Relaxed surfaces of Sn4Si2Se3S5 (P1)

Miller indices refer to the conventional cell with roughly a = 6.5 Å, b = 6.8 Å, c = 8.8 Å, alpha = 90.0°, beta = 111.6°, gamma = 90.0°. A slab's termination, or an adsorbate's site, needn't be the most stable one. Unless it was free, the lattice is the bulk crystal's, which may come from another functional.

A (10-1) slab (10 S, 6 Se, 4 Si and 8 Sn atoms), relaxed in r2SCAN+rVV10 with the first 14 atoms held:
28
Lattice="6.7206 0 0 0.0246 8.8315 0 0 0 23.7889" pbc="T T F"
Si 5.198 6.592 9.405
Se 5.368 4.356 9.945
Sn 4.457 1.074 10.145
S 0.203 7.537 10.18
S 3.488 7.443 10.28
Se 1.818 1.968 10.541
Sn 1.387 4.844 10.656
Sn 4.732 6.441 13.133
S 5.188 0.489 13.282
S 0.112 3.931 13.336
S 3.576 3.863 13.596
Sn 0.965 1.381 13.692
Se 1.973 7.009 13.778
Si 1.792 4.779 14.273
Sn 4.889 3.778 7.26
S 5.263 6.836 7.308
S 0.139 1.49 7.368
S 3.628 1.373 7.628
Sn 0.967 7.767 7.685
Se 2.078 4.539 7.849
Si 1.832 2.315 8.273
Si 5.083 0.217 15.399
Se 5.348 6.823 15.903
Sn 4.279 3.537 16.109
S 3.361 1.044 16.247
S 0.103 1.163 16.164
Se 1.719 4.472 16.521
Sn 1.41 7.51 16.475

A (011) slab (15 S, 9 Se, 6 Si and 12 Sn atoms), relaxed in r2SCAN+rVV10 with the first 16 atoms held:
42
Lattice="6.4982 0 0 2.9998 10.5163 0 0 0 29.0794" pbc="T T F"
Sn 4.796 9.608 11.529
Sn 6.273 3.97 12.345
Se 2.519 4.877 12.363
S 5.464 7.146 12.45
S 4.045 1.595 12.641
Se 8.603 8.763 13.276
Si 2.888 3.013 13.671
Si 6.634 7.893 14.028
S 1.018 2.271 14.373
Sn 3.328 6.481 14.604
Sn 4.859 0.431 14.888
S 5.633 9.465 15.031
S 3.945 3.67 15.38
Se 7.036 6.269 15.594
Sn 1.71 3.342 16.734
Sn 6.187 8.22 17.55
Se 2.476 0.587 7.14
S 6.807 7.683 7.345
Sn 9.33 10.38 7.322
S 5.513 2.395 7.437
Se 2.052 4.33 7.92
Si 5.864 9.208 8.403
Si 6.693 3.428 8.861
S 3.921 8.672 9.2
Sn 3.439 2.235 9.354
Sn 7.776 6.559 9.477
S 5.594 4.99 9.787
S 6.998 9.844 10.077
Se 0.66 1.977 10.579
Se 9.022 8.986 17.648
S 2.305 0.841 17.693
S 4.057 5.775 18.093
Se 5.445 2.369 18.528
Si 2.787 7.151 19.023
Si 3.447 1.531 19.311
S 7.33 6.356 19.391
Sn 0.183 0.175 19.775
S 2.488 3.093 20.331
Sn 4.713 4.422 20.256
S 3.46 7.759 20.947
Se 6.989 10.407 20.863
Sn 7.427 7.725 21.558

A (10-2) slab (15 S, 9 Se, 6 Si and 12 Sn atoms), relaxed in r2SCAN+rVV10 with the first 14 atoms held:
42
Lattice="6.7206 0 0 -0.0588 12.8283 0 0 0 27.7903" pbc="T T F"
Se 1.818 2.521 12.331
Sn 4.457 1.545 12.399
Sn 4.732 7.687 12.533
Se 1.973 8.49 12.838
Si 5.115 11.098 13.292
S 0.119 12.296 13.536
S 3.405 12.259 13.668
S 0.112 5.562 13.886
S 3.576 5.623 14.148
Si 1.792 6.749 14.318
Se 5.285 9.373 14.814
Sn 1.304 10.137 15.215
S 5.188 2.493 15.445
Sn 0.965 3.474 15.392
S 5.364 5.307 7.22
Sn 1.108 6.014 7.404
Sn 5.083 2.476 8.622
Se 2.112 3.569 8.696
Si 5.198 5.971 9.229
S 0.263 7.147 9.528
S 0.18 0.588 9.705
S 3.526 7.113 9.688
S 3.617 0.665 9.993
Si 1.822 1.799 10.191
Se 5.456 4.201 10.686
Sn 1.804 5.309 10.955
S 5.191 10.295 11.328
Sn 0.925 11.294 11.257
Sn 4.32 6.566 16.465
Se 1.73 7.538 16.466
Sn 5.039 12.546 16.64
Se 2.021 0.817 16.984
Si 5.074 3.193 17.438
S 0.101 4.373 17.743
S 3.402 4.377 17.867
S 0.034 10.721 17.938
S 3.502 10.706 18.1
Si 1.708 11.86 18.418
Se 5.387 1.43 18.945
Sn 1.599 2.512 19.07
Sn 4.435 11.796 20.215
Se 1.846 12.509 20.587

A (11-2) slab (20 S, 12 Se, 8 Si and 16 Sn atoms), relaxed in r2SCAN+rVV10 with the first 27 atoms held:
56
Lattice="9.4082 0 0 2.5211 10.8229 0 0 0 29.2317" pbc="T T F"
Sn 6.985 6.216 11.612
Sn 1.327 0.674 11.885
Si 10.847 8.869 11.878
S 6.838 3.621 12.175
Sn 5.772 0.439 12.399
Sn 2.118 5.424 12.358
Si 8.859 3.522 12.74
S 3.405 8.776 12.657
Se 9.446 8.915 13.677
S 9.36 5.251 13.848
Se 9.235 1.716 14.124
S 5.908 10.278 14.126
Se 3.63 3.07 14.206
S 5.672 6.5 14.597
Sn 2.437 9.272 15.105
Si 3.778 1.103 15.372
Sn 6.188 3.731 15.378
S 2.29 6.678 15.668
Sn 1.224 3.495 15.893
Sn 6.978 8.48 15.851
S 5.744 1.009 16.151
Si 4.311 6.578 16.233
Se 2.377 1.149 17.171
S 4.812 8.307 17.341
S 8.247 2.512 17.62
Se 4.687 4.772 17.617
Se 8.49 6.126 17.699
Se 6.004 7.768 7.14
S 5.29 4.161 7.265
S 5.132 0.324 7.567
Si 5.945 5.802 8.34
Sn 8.489 8.293 8.547
Sn 3.713 8.402 8.517
Sn 6.411 2.352 8.744
S 1.856 0.044 9.013
S 7.902 5.663 9.188
Si 3.944 0.276 9.288
Se 4.581 6.263 10.167
S 4.356 2.018 10.422
S 10.434 7.204 10.677
Se 7.104 9.344 10.697
Se 8.156 0.026 10.756
S 0.816 3.439 11.122
S 10.367 9.495 18.064
Sn 4.78 1.414 18.584
Sn 11.02 6.942 18.683
Si 8.614 4.129 18.915
Sn 6.155 6.725 19.193
Sn 9.231 0.61 19.272
S 7.096 9.66 19.307
S 1.132 4.061 19.809
Si 9.115 9.586 19.841
Se 7.158 4.244 20.662
S 7.158 0.539 20.803
Se 9.789 7.791 21.145
Sn 9.392 5.113 21.875
